Relaxed surfaces of ReSi4W7 (P4/mmm)

Miller indices refer to the conventional cell with roughly a = 3.2 Å, c = 17.2 Å. A slab's termination, or an adsorbate's site, needn't be the most stable one. Unless it was free, the lattice is the bulk crystal's, which may come from another functional.

A (001) slab (1 Re, 4 Si and 7 W atoms), relaxed in r2SCAN with the first 6 atoms held:
12
Lattice="3.1762 0 0 0 3.1762 0 0 0 30.6849" pbc="T T F"
Si 1.588 1.588 6.141
Re 0 0 7.513
Si 1.588 1.588 8.731
Si 0 0 10.11
W 1.588 1.588 11.288
W 0 0 12.971
W 1.588 1.588 14.505
W 0 0 16.097
W 1.588 1.588 17.653
W 0 0 19.24
W 1.588 1.588 20.821
Si 0 0 21.998

A (001) slab (1 Re, 4 Si and 7 W atoms), relaxed in r2SCAN with the first 6 atoms held:
12
Lattice="3.1762 0 0 0 3.1762 0 0 0 30.6849" pbc="T T F"
Si 0 0 6.181
W 1.588 1.588 7.356
W 0 0 8.94
W 1.588 1.588 10.519
W 0 0 12.097
W 1.588 1.588 13.676
W 0 0 15.223
W 1.588 1.588 16.875
Si 0 0 18.105
Si 1.588 1.588 19.455
Re 0 0 20.671
Si 1.588 1.588 22.055

A (001) slab with H2O added as an adsorbate (2 H, 1 O, 4 Re, 16 Si and 28 W atoms), relaxed in r2SCAN with the first 24 atoms held:
51
Lattice="6.3525 0 0 0 6.3525 0 0 0 30.6849" pbc="T T F"
Si 0 0 6.181
Si 3.176 0 6.181
Si 0 3.176 6.181
Si 3.176 3.176 6.181
W 1.588 1.588 7.356
W 4.764 1.588 7.356
W 1.588 4.764 7.356
W 4.764 4.764 7.356
W 0 0 8.94
W 3.176 0 8.94
W 0 3.176 8.94
W 3.176 3.176 8.94
W 1.588 1.588 10.519
W 4.764 1.588 10.519
W 1.588 4.764 10.519
W 4.764 4.764 10.519
W 0 0 12.097
W 3.176 0 12.097
W 0 3.176 12.097
W 3.176 3.176 12.097
W 1.588 1.588 13.676
W 4.764 1.588 13.676
W 1.588 4.764 13.676
W 4.764 4.764 13.676
W 3.176 0 15.226
W 6.35 0 15.227
W 3.176 3.178 15.227
W 6.349 3.179 15.226
W 1.588 1.589 16.86
W 4.764 1.591 16.875
W 1.585 4.764 16.875
W 4.767 4.762 16.873
Si 6.351 0 18.106
Si 0 3.177 18.11
Si 3.176 3.178 18.106
Si 3.177 6.352 18.106
Si 1.587 1.589 19.394
Si 4.775 4.754 19.444
Si 4.77 1.582 19.502
Si 1.594 4.759 19.502
Re 0.01 0.027 20.677
Re 3.177 0 20.664
Re 0.003 3.173 20.711
Re 3.149 3.167 20.677
Si 1.571 1.605 21.894
Si 4.73 4.798 21.972
Si 4.916 1.47 22.271
Si 1.707 4.614 22.27
O 1.882 1.296 23.732
H 1.751 0.315 23.808
H 2.863 1.427 23.807

A (001) slab with H2O added as an adsorbate (2 H, 1 O, 4 Re, 16 Si and 28 W atoms), relaxed in r2SCAN with the first 24 atoms held:
51
Lattice="6.3525 0 0 0 6.3525 0 0 0 30.6849" pbc="T T F"
Si 0 0 6.181
Si 3.176 0 6.181
Si 0 3.176 6.181
Si 3.176 3.176 6.181
W 1.588 1.588 7.356
W 4.764 1.588 7.356
W 1.588 4.764 7.356
W 4.764 4.764 7.356
W 0 0 8.94
W 3.176 0 8.94
W 0 3.176 8.94
W 3.176 3.176 8.94
W 1.588 1.588 10.519
W 4.764 1.588 10.519
W 1.588 4.764 10.519
W 4.764 4.764 10.519
W 0 0 12.097
W 3.176 0 12.097
W 0 3.176 12.097
W 3.176 3.176 12.097
W 1.588 1.588 13.676
W 4.764 1.588 13.676
W 1.588 4.764 13.676
W 4.764 4.764 13.676
W 3.178 3.173 15.24
W 6.351 3.173 15.24
W 3.178 6.351 15.236
W 6.351 6.351 15.236
W 1.588 4.777 16.849
W 1.588 1.582 16.857
W 4.764 1.587 16.864
W 4.764 4.767 16.871
Si 3.185 0.002 18.13
Si 6.344 0.002 18.13
Si 3.181 3.173 18.119
Si 6.348 3.173 18.119
Si 1.588 4.787 19.402
Si 1.588 1.596 19.51
Si 4.764 1.589 19.483
Si 4.764 4.774 19.57
Re 0.042 3.16 20.636
Re 3.134 3.16 20.636
Re 0.023 6.346 20.681
Re 3.154 6.346 20.681
Si 1.588 4.698 21.886
Si 4.764 1.903 22.078
Si 1.588 1.859 22.269
Si 4.764 6.061 22.715
O 1.588 4.941 23.765
H 0.792 5.48 23.962
H 2.385 5.48 23.962

A (001) slab (4 Re, 16 Si and 28 W atoms), relaxed in r2SCAN with the first 24 atoms held:
48
Lattice="6.3525 0 0 0 6.3525 0 0 0 30.6849" pbc="T T F"
Si 0 0 6.181
Si 3.176 0 6.181
Si 0 3.176 6.181
Si 3.176 3.176 6.181
W 1.588 1.588 7.356
W 4.764 1.588 7.356
W 1.588 4.764 7.356
W 4.764 4.764 7.356
W 0 0 8.94
W 3.176 0 8.94
W 0 3.176 8.94
W 3.176 3.176 8.94
W 1.588 1.588 10.519
W 4.764 1.588 10.519
W 1.588 4.764 10.519
W 4.764 4.764 10.519
W 0 0 12.097
W 3.176 0 12.097
W 0 3.176 12.097
W 3.176 3.176 12.097
W 1.588 1.588 13.676
W 4.764 1.588 13.676
W 1.588 4.764 13.676
W 4.764 4.764 13.676
W 3.177 3.175 15.237
W 6.352 3.175 15.237
W 0 6.35 15.234
W 3.176 6.35 15.234
W 1.588 1.579 16.858
W 4.764 1.586 16.86
W 1.588 4.773 16.86
W 4.764 4.767 16.871
Si 3.187 0.002 18.125
Si 6.342 0.002 18.125
Si 3.182 3.17 18.114
Si 6.347 3.17 18.114
Si 1.588 4.786 19.418
Si 1.588 1.594 19.504
Si 4.764 1.579 19.467
Si 4.764 4.775 19.56
Re 0.028 3.148 20.627
Re 3.148 3.148 20.627
Re 0.013 0.001 20.684
Re 3.163 0.001 20.684
Si 1.588 4.682 21.865
Si 4.764 1.852 22.055
Si 1.588 1.865 22.24
Si 4.764 6 22.679

A (001) slab with NH3 added as an adsorbate (3 H, 1 N, 4 Re, 16 Si and 28 W atoms), relaxed in r2SCAN with the first 24 atoms held:
52
Lattice="6.3525 0 0 0 6.3525 0 0 0 30.6849" pbc="T T F"
Si 0 0 6.181
Si 3.176 0 6.181
Si 0 3.176 6.181
Si 3.176 3.176 6.181
W 1.588 1.588 7.356
W 4.764 1.588 7.356
W 1.588 4.764 7.356
W 4.764 4.764 7.356
W 0 0 8.94
W 3.176 0 8.94
W 0 3.176 8.94
W 3.176 3.176 8.94
W 1.588 1.588 10.519
W 4.764 1.588 10.519
W 1.588 4.764 10.519
W 4.764 4.764 10.519
W 0 0 12.097
W 3.176 0 12.097
W 0 3.176 12.097
W 3.176 3.176 12.097
W 1.588 1.588 13.676
W 4.764 1.588 13.676
W 1.588 4.764 13.676
W 4.764 4.764 13.676
W 3.178 0.002 15.226
W 6.351 0.001 15.226
W 3.178 3.175 15.226
W 6.351 3.175 15.226
W 1.588 1.588 16.873
W 4.765 1.588 16.876
W 1.588 4.765 16.86
W 4.765 4.764 16.873
Si 3.178 0.002 18.109
Si 6.351 0.001 18.109
Si 3.177 3.175 18.108
Si 6.352 3.175 18.108
Si 1.588 4.766 19.394
Si 1.587 1.585 19.495
Si 4.764 1.59 19.458
Si 4.765 4.766 19.495
Re 0.01 3.186 20.678
Re 3.165 3.186 20.677
Re 0.009 6.342 20.679
Re 3.167 6.343 20.678
Si 1.588 4.766 21.896
Si 4.759 1.597 22.034
Si 1.6 1.596 22.231
Si 4.764 4.746 22.23
N 1.566 4.835 23.81
H 0.676 4.466 24.146
H 1.651 5.821 24.076
H 2.347 4.303 24.19

A (001) slab with NH3 added as an adsorbate (3 H, 1 N, 4 Re, 16 Si and 28 W atoms), relaxed in r2SCAN with the first 24 atoms held:
52
Lattice="6.3525 0 0 0 6.3525 0 0 0 30.6849" pbc="T T F"
Si 1.588 1.588 6.141
Si 4.764 1.588 6.141
Si 1.588 4.764 6.141
Si 4.764 4.764 6.141
Re 0 0 7.513
Re 3.176 0 7.513
Re 0 3.176 7.513
Re 3.176 3.176 7.513
Si 1.588 1.588 8.731
Si 4.764 1.588 8.731
Si 1.588 4.764 8.731
Si 4.764 4.764 8.731
Si 0 0 10.11
Si 3.176 0 10.11
Si 0 3.176 10.11
Si 3.176 3.176 10.11
W 1.588 1.588 11.288
W 4.764 1.588 11.288
W 1.588 4.764 11.288
W 4.764 4.764 11.288
W 0 0 12.971
W 3.176 0 12.971
W 0 3.176 12.971
W 3.176 3.176 12.971
W 1.588 1.588 14.507
W 4.765 1.588 14.507
W 1.588 4.765 14.507
W 4.765 4.765 14.507
W 0 0 16.085
W 3.176 0 16.098
W 0 3.176 16.098
W 3.176 3.176 16.09
W 1.591 1.591 17.655
W 4.762 1.59 17.656
W 1.591 4.762 17.655
W 4.762 4.762 17.656
W 0 0 19.198
W 3.176 3.176 19.237
W 3.176 0 19.266
W 0 3.176 19.266
W 1.584 1.583 20.811
W 4.77 1.583 20.812
W 1.584 4.769 20.811
W 4.77 4.77 20.812
Si 6.351 0 21.957
Si 3.176 3.176 22.021
Si 3.172 0 22.082
Si 0.002 3.176 22.08
N 6.333 0 23.922
H 5.363 0 24.23
H 0.454 0.835 24.257
H 0.454 5.517 24.257

A (001) slab with NH3 added as an adsorbate (3 H, 1 N, 4 Re, 16 Si and 28 W atoms), relaxed in r2SCAN with the first 24 atoms held:
52
Lattice="6.3525 0 0 0 6.3525 0 0 0 30.6849" pbc="T T F"
Si 0 0 6.181
Si 3.176 0 6.181
Si 0 3.176 6.181
Si 3.176 3.176 6.181
W 1.588 1.588 7.356
W 4.764 1.588 7.356
W 1.588 4.764 7.356
W 4.764 4.764 7.356
W 0 0 8.94
W 3.176 0 8.94
W 0 3.176 8.94
W 3.176 3.176 8.94
W 1.588 1.588 10.519
W 4.764 1.588 10.519
W 1.588 4.764 10.519
W 4.764 4.764 10.519
W 0 0 12.097
W 3.176 0 12.097
W 0 3.176 12.097
W 3.176 3.176 12.097
W 1.588 1.588 13.676
W 4.764 1.588 13.676
W 1.588 4.764 13.676
W 4.764 4.764 13.676
W 0.002 3.175 15.237
W 3.175 3.175 15.237
W 0.002 6.35 15.24
W 3.175 6.35 15.24
W 4.764 1.6 16.849
W 1.588 1.591 16.872
W 1.588 4.764 16.864
W 4.764 4.759 16.855
Si 0.009 3.178 18.129
Si 3.168 3.178 18.129
Si 0.005 6.348 18.121
Si 3.171 6.348 18.121
Si 4.764 1.61 19.408
Si 1.588 4.762 19.489
Si 4.764 4.775 19.504
Si 1.588 1.589 19.57
Re 3.22 6.334 20.635
Re 6.308 6.334 20.635
Re 3.204 3.168 20.683
Re 6.325 3.168 20.683
Si 4.764 1.532 21.909
Si 1.588 5.099 22.108
Si 4.764 4.952 22.239
Si 1.588 2.886 22.702
N 4.764 1.585 23.823
H 3.923 2.072 24.14
H 5.606 2.072 24.14
H 4.764 0.623 24.172
